Relaxed structures from a DFT study of a regular As-As bond near the interface of Al2O3 on As-terminated In0.5Ga0.5As(001)

They can include metastable forms and reference structures, such as a clean host or a free molecule. Learned potentials proposed many of the starting structures, and made any amorphous part.

A periodic cell (58 Al, 56 As, 24 Ga, 4 H, 24 In and 81 O atoms), relaxed in r2SCAN:
247
Lattice="11.849 0 0 0 11.7451 0 -0.5169 -0.4714 31.2563" pbc="T T T"
As 0.925 0.729 0.218
As 7.951 2.074 0.249
As 4.133 4.7 0.202
As 8.108 7.728 0.255
As 10.631 4.807 0.398
H 5.243 5.719 0.417
As 0.653 6.477 0.501
As 3.461 9.338 0.631
As 9.59 9.687 0.646
In 11.79 2.736 1.571
In 5.779 8.705 1.565
Ga 2.636 11.449 1.604
In 5.71 2.92 1.688
Ga 8.514 -0.01 1.753
Ga 2.611 5.694 1.905
Ga 8.991 5.917 1.855
In 11.676 8.586 1.891
As 4.091 1.282 3.012
As 10.073 1.365 3.118
As 7.373 4.398 3.113
As 4.17 7.171 3.187
As 7.242 10.156 3.215
As 1.406 4.094 3.301
As 1.379 10.113 3.302
As 10.118 7.259 3.515
Ga 8.673 2.81 4.581
In 5.637 11.643 4.646
Ga 2.835 2.698 4.68
In 5.699 5.693 4.696
Ga 2.788 8.619 4.677
In 11.572 11.591 4.677
In 11.703 5.619 4.781
Ga 8.636 8.724 4.772
As 1.409 1.266 6.13
As 7.305 1.339 6.081
As 4.102 10.132 6.145
As 4.156 4.175 6.167
As 10.006 4.203 6.162
As 1.437 7.163 6.168
As 7.269 7.201 6.166
As 10.023 10.15 6.208
In 11.657 2.744 7.596
Ga 2.778 5.676 7.598
Ga 8.655 5.722 7.608
In 11.646 8.624 7.628
In 5.688 8.673 7.639
Ga 2.74 11.561 7.639
Ga 8.645 11.626 7.6
In 5.749 2.743 7.658
As 4.125 1.278 9.112
As 10.041 1.295 9.059
As 1.391 4.242 9.055
As 7.313 4.262 9.107
As 4.114 7.144 9.068
As 10.019 7.169 9.095
As 1.389 10.09 9.112
As 7.297 10.152 9.076
Ga 2.759 2.795 10.528
Ga 8.709 2.777 10.516
In 11.609 5.66 10.545
Ga 2.751 8.577 10.549
Ga 8.638 8.668 10.546
In 5.685 5.713 10.586
In 5.728 11.572 10.615
In 11.616 11.568 10.551
As 1.356 1.36 11.958
As 7.35 1.369 12.014
As 10.06 4.16 12.046
As 1.354 7.115 12.006
As 7.273 7.196 12.033
As 4.159 10.003 12.002
As 9.999 10.132 12.021
As 4.096 4.235 12.068
Ga 2.755 -0.175 13.263
Ga 8.636 5.654 13.403
In 11.563 8.575 13.427
Ga 8.69 -0.077 13.506
In 5.781 2.824 13.528
Ga 2.684 5.674 13.539
In -0.175 2.745 13.598
In 5.72 8.608 13.648
As 4.192 1.154 14.731
As 1.305 10.209 14.674
As 9.976 7.049 14.863
As 7.305 4.356 15.049
As 3.996 7.109 15.039
As 7.432 10.174 14.96
As 10.108 1.303 15.147
As 1.409 4.154 15.155
Ga 2.696 8.901 16.182
Ga 2.909 2.442 16.337
Ga 8.755 8.56 16.408
In 5.608 11.412 16.397
Ga 8.676 2.875 16.48
In 11.527 5.688 16.473
In -0.187 11.345 16.521
In 5.643 5.736 16.656
As 0.719 7.899 17.457
As 6.582 8.028 17.463
H 8.412 0.284 17.749
As 2.052 0.485 17.781
As 7.293 1.309 17.782
As 4.574 3.487 17.77
As 10.628 9.364 17.937
As 3.734 10.337 17.904
As 9.972 4.482 18.251
H 1.149 7.652 18.89
Al 3.019 3.993 19.422
O 9.65 -0.227 19.726
O 1.414 4.691 19.741
O 6.874 5.923 19.829
Al 6.914 7.893 19.836
O 0.048 1.962 19.91
Al -0.152 3.759 19.85
Al 8.627 5.748 19.953
Al 1.622 1.057 20.109
O 6.922 9.685 20.149
Al 7.5 1.769 20.198
O 4.591 0.409 20.347
O 8.775 7.518 20.396
Al 10.439 1.07 20.484
O 9.171 2.352 20.521
O 3.831 5.198 20.544
Al 8.365 10.688 20.487
O 2.759 2.503 20.569
Al 4.528 2.044 20.709
O 6.144 2.839 20.701
Al 5.699 10.906 20.727
Al 5.48 5.803 20.879
O 7.205 0.205 21.012
Al 2.139 5.873 21.029
O 5.448 7.572 21.059
O 1.183 -0.094 21.314
O 2.643 7.549 21.406
O 11.18 3.863 21.584
O 8.764 4.988 21.589
O 0.394 6.413 21.594
Al 9.861 8.265 21.645
O -0.288 8.92 21.845
O 9.143 9.891 21.864
Al 9.357 3.353 22.009
Al 4.149 8.36 22.007
O 4.756 10.079 22.039
O 10.541 0.763 22.265
O 6.251 5.175 22.405
Al 1.094 7.875 22.389
Al 0.669 10.422 22.383
O 4.418 2.718 22.461
Al 6.196 3.372 22.452
O 2.006 4.799 22.494
O 7.816 2.594 22.646
Al 0.201 5.009 22.622
Al 2.743 3.256 22.795
Al 7.944 5.931 22.906
O 9.313 7.187 22.983
O 1.957 9.419 23.036
Al 9.749 10.869 23.206
Al 11.437 1.874 23.33
O 1.267 2.458 23.316
Al 4.805 11.012 23.6
O 5.906 0.782 23.733
O 10.122 3.025 23.671
O 4.123 7.748 23.712
O 11.42 10.744 23.821
O 8.496 0.051 24.006
Al 7.494 1.507 24.003
O 3.553 0.55 24.129
O 1.252 7.319 24.087
O 7.112 7.096 24.217
O 6.121 3.184 24.302
O -0.386 5.19 24.311
Al 4.662 1.969 24.442
O 8.329 4.883 24.377
O 6.154 10.051 24.381
O 9.074 9.464 24.519
O 3.253 3.327 24.625
Al 8.831 7.742 24.616
Al 2.603 8.588 24.563
Al 5.418 7.214 24.777
Al 9.972 4.318 24.898
O 3.784 9.995 24.856
O -0.015 1.413 25.007
Al 7.741 10.478 24.966
Al 6.698 4.651 25.104
Al 1.536 2.403 25.221
O 5.139 5.51 25.27
Al 0.835 6.101 25.317
Al -0.121 -0.274 25.399
Al 3.036 -0.275 25.68
O 7.911 1.684 25.802
Al 3.631 4.643 25.819
O 2.494 5.917 25.938
O 1.371 10.757 25.932
O 9.591 6.987 25.953
Al 5.343 9.873 26
O 0.994 3.702 26.243
O 2.474 1.323 26.292
O 4.961 1.99 26.264
O 5.349 8.114 26.313
O 2.257 8.453 26.321
O 9.874 3.473 26.445
O 10.33 0.052 26.483
Al 9.542 1.682 26.598
O 7.137 10.276 26.602
Al 6.576 2.343 26.771
O 6.836 4.107 26.75
O 0.316 6.723 26.901
O 4.434 11.134 26.885
Al 10.605 7.562 27.242
O 11.163 9.263 27.263
Al 1.157 9.569 27.34
Al 3.519 2.053 27.545
O 3.531 3.872 27.455
Al 2.163 6.995 27.476
Al 1.121 3.672 27.982
Al 5.226 7.633 28.045
Al 10.644 10.836 27.994
O 3.855 6.539 28.245
Al 9.71 3.719 28.305
Al 6.774 4.86 28.346
Al 7.712 10.029 28.267
O 9.396 1.943 28.369
O 6.917 2.036 28.436
O 6.609 6.596 28.414
O 8.428 8.474 28.373
O 0.487 11.143 28.369
O 1.87 2.147 28.625
O 11.37 4.117 28.683
O 1.7 5.311 28.699
O 1.789 8.457 28.659
O 9.07 11.126 28.729
Al 4.769 11.232 28.653
O 8.482 4.926 28.756
O 10.362 6.768 28.834
O 4.72 9.171 28.781
O 4.473 1.353 28.905
Al 3.637 4.906 28.982
O 6.564 11.182 29.017
Al 8.458 6.868 29.096
Al 8.018 0.817 29.215
O 5.444 4.114 29.22
O 2.993 11.051 29.191
Al -0.067 5.744 29.349
Al 1.567 0.471 29.355
Al 3.075 9.285 29.586
Al 5.686 2.371 29.712
H 9.505 9.421 30.475

A periodic cell (116 Al, 112 As, 48 Ga, 8 H, 48 In and 162 O atoms, charge +2), relaxed in HSE06:
494
Lattice="11.849 11.7451 0 -11.849 11.7451 0 -0.5169 -0.4714 31.2563" pbc="T T T"
As 4.154 4.71 0.195
As 0.923 12.448 0.233
As -10.916 12.457 0.217
As 4.153 16.462 0.217
As -3.725 7.72 0.278
As -3.894 13.802 0.251
As 7.962 13.798 0.264
As -3.727 19.463 0.276
As -1.209 4.802 0.391
H 5.253 5.742 0.397
As -1.213 16.551 0.405
H 5.255 17.49 0.423
As 0.657 6.469 0.491
As 0.652 18.217 0.511
As -8.388 9.331 0.63
As 3.459 9.329 0.629
As -2.244 9.672 0.657
As 9.601 9.67 0.653
In -6.059 8.706 1.544
In 5.788 8.7 1.536
In -0.049 2.728 1.552
Ga 2.658 11.45 1.61
Ga -9.19 11.456 1.604
In -0.053 14.473 1.563
In -6.126 14.67 1.66
In 5.725 14.664 1.67
Ga -3.322 11.726 1.76
Ga 8.526 11.722 1.758
Ga 2.622 5.695 1.893
Ga -2.843 5.901 1.867
In -0.149 8.579 1.877
Ga 2.617 17.444 1.912
Ga -2.851 17.647 1.875
In -0.159 20.328 1.884
As -7.73 13.042 3.005
As 4.117 13.037 3.009
As -4.471 4.378 3.114
As -1.764 13.113 3.122
As 10.09 13.109 3.111
As -4.477 16.125 3.116
As 4.185 7.174 3.169
As -4.606 10.147 3.213
As 7.24 10.143 3.202
As 4.181 18.926 3.182
As 1.417 4.085 3.283
As 1.394 10.101 3.298
As 1.412 15.829 3.296
As 1.389 21.853 3.292
As -1.702 7.259 3.51
As -1.714 19.01 3.515
In -6.201 11.644 4.634
In 5.65 11.634 4.629
Ga 8.689 14.543 4.581
Ga -3.168 14.55 4.591
In 5.704 5.695 4.678
Ga 2.8 8.604 4.676
In -0.262 11.582 4.659
In 11.584 11.585 4.656
Ga -9.001 14.443 4.675
Ga 2.847 14.436 4.681
In 5.708 17.436 4.676
Ga 2.789 20.361 4.68
In -0.126 5.611 4.76
Ga -3.197 8.719 4.765
Ga 8.637 8.722 4.766
In -0.139 17.36 4.762
As -7.738 10.14 6.139
As 4.126 10.124 6.138
As -10.433 12.997 6.118
As 1.423 12.99 6.126
As -4.542 13.076 6.087
As 7.317 13.062 6.076
As -1.818 4.199 6.155
As 4.17 4.183 6.162
As 1.451 7.141 6.17
As -4.563 7.18 6.152
As -1.804 10.151 6.204
As 10.036 10.152 6.198
As 4.175 15.92 6.161
As -1.829 15.958 6.166
As -4.572 18.933 6.161
As 1.436 18.892 6.169
In -0.172 2.737 7.577
Ga -3.17 5.712 7.6
Ga 2.793 5.665 7.612
In -0.181 8.617 7.606
In -6.141 8.667 7.597
In 5.702 8.658 7.627
Ga 2.76 11.54 7.636
Ga -9.1 11.565 7.641
Ga -3.185 11.625 7.596
Ga 8.666 11.62 7.601
In -6.095 14.495 7.647
In -0.175 14.484 7.571
In 5.761 14.471 7.632
Ga 2.788 17.411 7.595
Ga -3.189 17.469 7.617
In -0.202 20.367 7.605
As 4.143 18.89 9.041
As -4.525 4.238 9.09
As 1.397 4.217 9.066
As 4.137 7.143 9.083
As -1.804 7.166 9.082
As -4.544 10.138 9.05
As 1.412 10.068 9.114
As 7.32 10.132 9.081
As -7.719 13.04 9.113
As 4.157 13.002 9.109
As 10.067 13.035 9.067
As -1.786 13.051 9.053
As -4.538 16.009 9.116
As 1.404 15.964 9.053
As -1.818 18.927 9.107
As 1.392 21.818 9.105
Ga -3.117 2.78 10.506
In -0.231 5.649 10.527
Ga -3.192 8.668 10.513
In -0.211 11.563 10.517
In 11.651 11.571 10.544
Ga -3.129 14.526 10.509
Ga 2.775 14.505 10.514
In -0.225 17.403 10.518
In 5.696 17.439 10.544
Ga 2.789 20.32 10.523
Ga 2.763 2.788 10.558
In 5.698 5.713 10.604
Ga 2.771 8.563 10.568
Ga 8.64 8.66 10.567
In 5.736 11.524 10.6
In -6.105 11.572 10.566
As 1.344 7.104 12.011
As -4.559 7.175 11.978
As -7.671 10.026 11.974
As 4.192 9.986 12.048
As -1.835 10.142 11.985
As -10.48 13.077 12.007
As -4.5 13.105 11.987
As 1.372 13.081 11.957
As 7.351 13.086 12.022
As -1.77 15.921 12.032
As 4.146 15.925 12.035
As 1.407 18.833 11.963
As -1.776 4.155 12.052
As 4.099 4.244 12.095
As 10.077 10.081 12.087
As -4.573 18.955 12.083
Ga 2.756 11.547 13.279
Ga -9.036 11.566 13.31
Ga 9.031 11.904 13.333
Ga -3.22 5.655 13.38
In -0.312 8.57 13.395
Ga -3.189 17.401 13.41
In -6.094 8.614 13.543
Ga -3.123 11.691 13.461
In -6.066 14.535 13.51
Ga 2.71 17.347 13.469
In -0.07 20.349 13.469
In -0.188 2.726 13.611
Ga 2.618 5.634 13.55
In -0.17 14.485 13.562
In 5.803 14.552 13.557
In 5.647 8.51 13.712
As 1.251 10.211 14.66
As 4.231 12.852 14.747
As -1.936 7.092 14.846
As -10.377 10.195 14.82
As -7.702 12.978 14.799
As -1.666 18.742 14.79
As -4.476 10.243 14.869
As 4.043 18.823 14.886
As -4.553 16.103 15.013
As -4.542 4.366 15.056
As 3.861 7.128 15.077
As -1.76 13.092 15.116
As 1.447 15.859 15.111
As -1.722 1.254 15.246
As 1.332 4.18 15.17
As 7.098 9.593 15.705
Ga -8.925 8.809 16.245
Ga 2.564 8.932 16.24
Ga -3.152 8.716 16.272
Ga 2.924 14.184 16.308
In -6.221 11.528 16.375
Ga -9.065 14.243 16.425
Ga -3.212 2.889 16.522
In -0.415 5.714 16.46
In 5.506 5.662 16.507
In -0.255 11.368 16.467
Ga -3.172 14.671 16.482
In -0.188 17.415 16.493
In 5.512 17.439 16.544
Ga -2.624 20.105 16.532
In 5.454 11.467 16.605
In -11.853 11.402 16.652
As 6.964 7.751 17.366
As -5.295 7.941 17.51
As 0.573 7.928 17.461
As 0.93 19.594 17.512
H -3.41 12.072 17.745
As 1.953 12.266 17.748
As 4.575 15.249 17.742
As -7.163 9.569 17.845
H 8.366 12.019 17.78
As -9.685 12.29 17.799
As -4.529 13.096 17.782
As 7.264 13.06 17.83
As -7.27 15.25 17.754
As -1.337 9.423 17.886
As 3.518 10.374 18.003
As -0.953 21.076 18.065
As -1.849 16.274 18.243
As -1.9 4.471 18.263
H 0.97 7.703 18.904
H 1.352 19.281 18.931
Al 3.015 3.975 19.431
Al 3.021 15.729 19.418
O 1.41 4.683 19.741
O -2.207 11.541 19.742
O 9.648 11.511 19.71
O -4.988 17.75 19.745
O -4.971 5.921 19.832
Al 6.913 7.94 19.848
O 1.42 16.431 19.752
Al -0.158 3.763 19.867
Al -4.924 7.871 19.908
O 0.028 13.729 19.921
Al -0.154 15.522 19.871
Al -3.227 17.529 19.938
O 0.006 1.979 19.95
Al -3.223 5.726 19.986
O 6.905 9.719 20.082
Al -10.271 12.816 20.076
Al 1.586 12.806 20.092
O -4.885 9.65 20.167
Al -4.363 13.512 20.214
O -7.278 12.116 20.304
O 4.6 12.14 20.348
Al 7.465 13.522 20.259
O -3.067 7.502 20.396
O -3.102 19.302 20.391
Al -1.433 1.067 20.496
O -2.707 2.349 20.532
O 3.827 5.213 20.521
Al -3.48 10.696 20.499
Al 8.361 10.704 20.48
Al -1.423 12.836 20.503
O -2.692 14.116 20.517
O 2.77 14.208 20.466
O 3.832 16.933 20.539
O -9.084 14.252 20.602
Al -6.174 10.857 20.66
O -5.742 14.56 20.695
O 6.087 14.569 20.733
Al 5.472 5.824 20.828
Al 5.703 10.914 20.763
Al -7.338 13.727 20.751
Al 4.485 13.754 20.773
Al -6.371 5.782 20.883
Al 2.137 5.867 21.029
O 5.437 7.601 21.014
O -4.677 11.932 20.971
O 7.204 11.941 21.044
Al 2.146 17.612 21.037
O -6.386 7.549 21.086
O 1.158 11.641 21.287
O -10.716 11.652 21.282
O 2.641 7.545 21.398
O 2.652 19.289 21.407
O -0.694 3.886 21.589
O -3.105 4.979 21.613
O 0.402 6.404 21.596
O -0.681 15.636 21.595
O -3.112 16.751 21.559
O 0.406 18.159 21.593
Al -2 8.263 21.661
Al -2.004 20.027 21.655
O -0.296 8.904 21.841
O -0.305 20.659 21.847
O -2.694 9.896 21.865
O 9.123 9.902 21.858
Al -2.505 3.347 22.023
Al -7.695 8.352 22.015
Al 4.135 8.366 22.006
O -7.088 10.066 22.024
Al -2.504 15.118 22.005
O 4.765 10.077 22.056
O -1.344 0.763 22.273
O -1.311 12.534 22.277
O -5.604 16.929 22.341
O -5.612 5.161 22.411
Al 1.093 7.868 22.384
Al -11.2 10.428 22.37
Al 0.654 10.416 22.369
Al -5.67 15.122 22.437
Al 1.095 19.627 22.379
O 2.009 4.788 22.484
O -7.434 14.437 22.476
O 4.361 14.465 22.486
Al 6.163 15.109 22.48
O 2.006 16.555 22.511
Al 0.207 5.003 22.629
O -4.048 14.343 22.625
O 7.787 14.33 22.646
Al 0.201 16.77 22.637
Al 2.731 3.235 22.769
Al -3.922 5.916 22.934
Al 2.738 15.05 22.923
Al -3.924 17.677 22.899
O -2.574 7.191 22.986
O -9.908 9.427 23.018
O 1.948 9.416 23.021
O -2.563 18.935 22.969
Al -2.113 10.861 23.224
Al 9.729 10.871 23.215
Al -0.424 1.866 23.328
O 1.248 2.463 23.302
Al -0.424 13.639 23.345
O 1.258 14.228 23.358
Al -7.043 11.009 23.587
Al 4.792 11.01 23.626
O -1.74 3.018 23.672
O -7.735 7.747 23.718
O 4.119 7.751 23.703
O -5.944 12.528 23.731
O 5.888 12.536 23.736
O -1.74 14.793 23.668
O -0.437 10.742 23.813
O -0.445 22.495 23.815
O -3.366 11.802 24.003
O 8.476 11.793 24.022
Al 7.479 13.249 24.015
Al -4.364 13.264 23.996
O 1.248 7.315 24.081
O -8.294 12.287 24.116
O 1.246 19.076 24.077
O -4.756 7.073 24.239
O 7.093 7.086 24.208
O 3.548 12.29 24.158
O -0.391 5.186 24.314
O -5.729 14.94 24.283
O 6.1 14.93 24.317
O -0.387 16.947 24.326
O -3.531 4.87 24.394
O -5.708 10.05 24.38
O 6.138 10.06 24.399
Al -7.194 13.712 24.431
O -3.531 16.635 24.366
O -2.801 9.47 24.509
O 9.049 9.46 24.5
Al 4.653 13.702 24.487
O 3.24 3.321 24.609
Al -3.041 7.747 24.622
Al -9.26 8.6 24.555
Al 2.588 8.586 24.559
Al -3.035 19.482 24.609
O 3.253 15.077 24.683
Al -6.451 7.208 24.791
Al 5.4 7.206 24.776
O -8.074 9.993 24.846
Al -1.88 4.307 24.901
O 3.769 9.987 24.862
Al -1.885 16.076 24.904
O -0.007 1.409 24.995
Al -4.128 10.489 24.963
Al 7.728 10.473 24.977
O -0.032 13.149 25.01
Al -5.167 4.653 25.121
Al -5.161 16.397 25.102
Al 1.536 2.404 25.207
O 5.123 5.502 25.253
Al 0.827 6.106 25.318
Al 1.507 14.127 25.269
O 5.119 17.253 25.289
Al 0.817 17.892 25.323
Al -11.972 11.475 25.395
Al -0.134 11.462 25.398
Al -8.816 11.47 25.668
Al 3.027 11.458 25.7
Al 3.611 4.634 25.806
O -3.945 13.438 25.793
O 7.895 13.431 25.811
O 2.486 5.918 25.933
O -2.264 7.009 25.949
O -10.483 10.756 25.923
O 1.358 10.755 25.935
Al 3.616 16.398 25.867
O -2.262 18.748 25.945
Al -6.518 9.869 25.996
Al 5.335 9.86 26.014
O 2.462 17.655 25.951
O 0.998 3.698 26.234
O -6.891 13.743 26.248
O -6.513 8.113 26.318
O 5.339 8.1 26.312
O 2.234 8.45 26.311
O -9.375 13.066 26.275
O 2.469 13.054 26.316
O 4.954 13.73 26.292
O 0.979 15.415 26.285
O 2.236 20.194 26.308
O -1.983 3.466 26.448
O -1.987 15.222 26.444
O -1.526 11.8 26.484
O 10.333 11.812 26.483
Al -2.324 1.684 26.608
O -4.723 10.269 26.596
O 7.132 10.251 26.609
Al -2.318 13.431 26.597
O -5.022 15.859 26.745
Al -5.281 14.095 26.763
Al 6.568 14.093 26.788
O 6.819 15.854 26.764
O 0.308 6.721 26.903
O -7.424 11.131 26.875
O 4.43 11.122 26.89
O 0.299 18.486 26.912
Al -1.251 7.564 27.242
O -0.696 9.264 27.264
Al 1.142 9.563 27.341
Al -1.267 19.319 27.253
O -0.697 21.016 27.265
Al 1.146 21.314 27.332
O 3.524 3.87 27.442
Al 2.157 6.995 27.469
Al -8.337 13.797 27.53
O 3.52 15.613 27.486
Al 2.148 18.748 27.48
Al 3.505 13.793 27.572
Al 1.12 3.667 27.971
Al 5.217 7.624 28.047
Al -1.212 10.838 27.993
Al 10.645 10.846 27.991
Al 1.113 15.407 28.015
Al -6.635 7.63 28.051
O 3.844 6.535 28.242
O 3.84 18.28 28.246
Al -2.147 3.719 28.313
Al -4.146 10.028 28.261
Al 7.715 10.019 28.271
Al -2.149 15.464 28.307
Al -5.083 16.605 28.345
O -2.466 1.945 28.374
Al -5.085 4.86 28.362
O -5.256 6.593 28.431
O 6.6 6.594 28.425
O -3.44 8.474 28.387
O 8.431 8.466 28.381
O -11.361 11.143 28.362
O 0.479 11.135 28.375
O -2.465 13.689 28.363
O -4.937 13.784 28.426
O 6.912 13.778 28.448
O 1.869 2.142 28.611
O 1.79 8.456 28.65
Al -7.085 11.234 28.64
O 1.792 20.214 28.649
O -0.482 4.113 28.672
O 1.696 5.301 28.693
O -2.789 11.125 28.722
O 9.068 11.124 28.722
Al 4.768 11.226 28.656
O 1.869 13.881 28.65
O -0.492 15.855 28.7
O 1.686 17.051 28.719
O -3.376 4.928 28.757
O -1.496 6.767 28.828
O -7.132 9.171 28.78
O 4.719 9.164 28.779
O -3.378 16.668 28.756
O -1.499 18.507 28.837
O -7.38 13.097 28.888
O 4.471 13.087 28.92
Al 3.626 4.9 28.968
O -5.291 11.186 29.005
O 6.565 11.174 29.016
Al 3.622 16.655 29
Al -3.399 6.869 29.102
Al -3.399 18.607 29.106
O 2.994 11.044 29.193
O -8.85 11.055 29.192
Al -3.845 12.558 29.202
Al 8.008 12.553 29.215
O -6.414 15.853 29.21
O 5.44 15.852 29.236
Al -0.072 5.741 29.332
Al -10.278 12.215 29.346
Al 1.563 12.2 29.365
Al -0.082 17.485 29.355
Al -8.774 9.292 29.582
Al 3.074 9.28 29.58
Al -6.171 14.112 29.694
Al 5.681 14.11 29.717
H -2.362 9.425 30.481
H -2.358 21.164 30.478
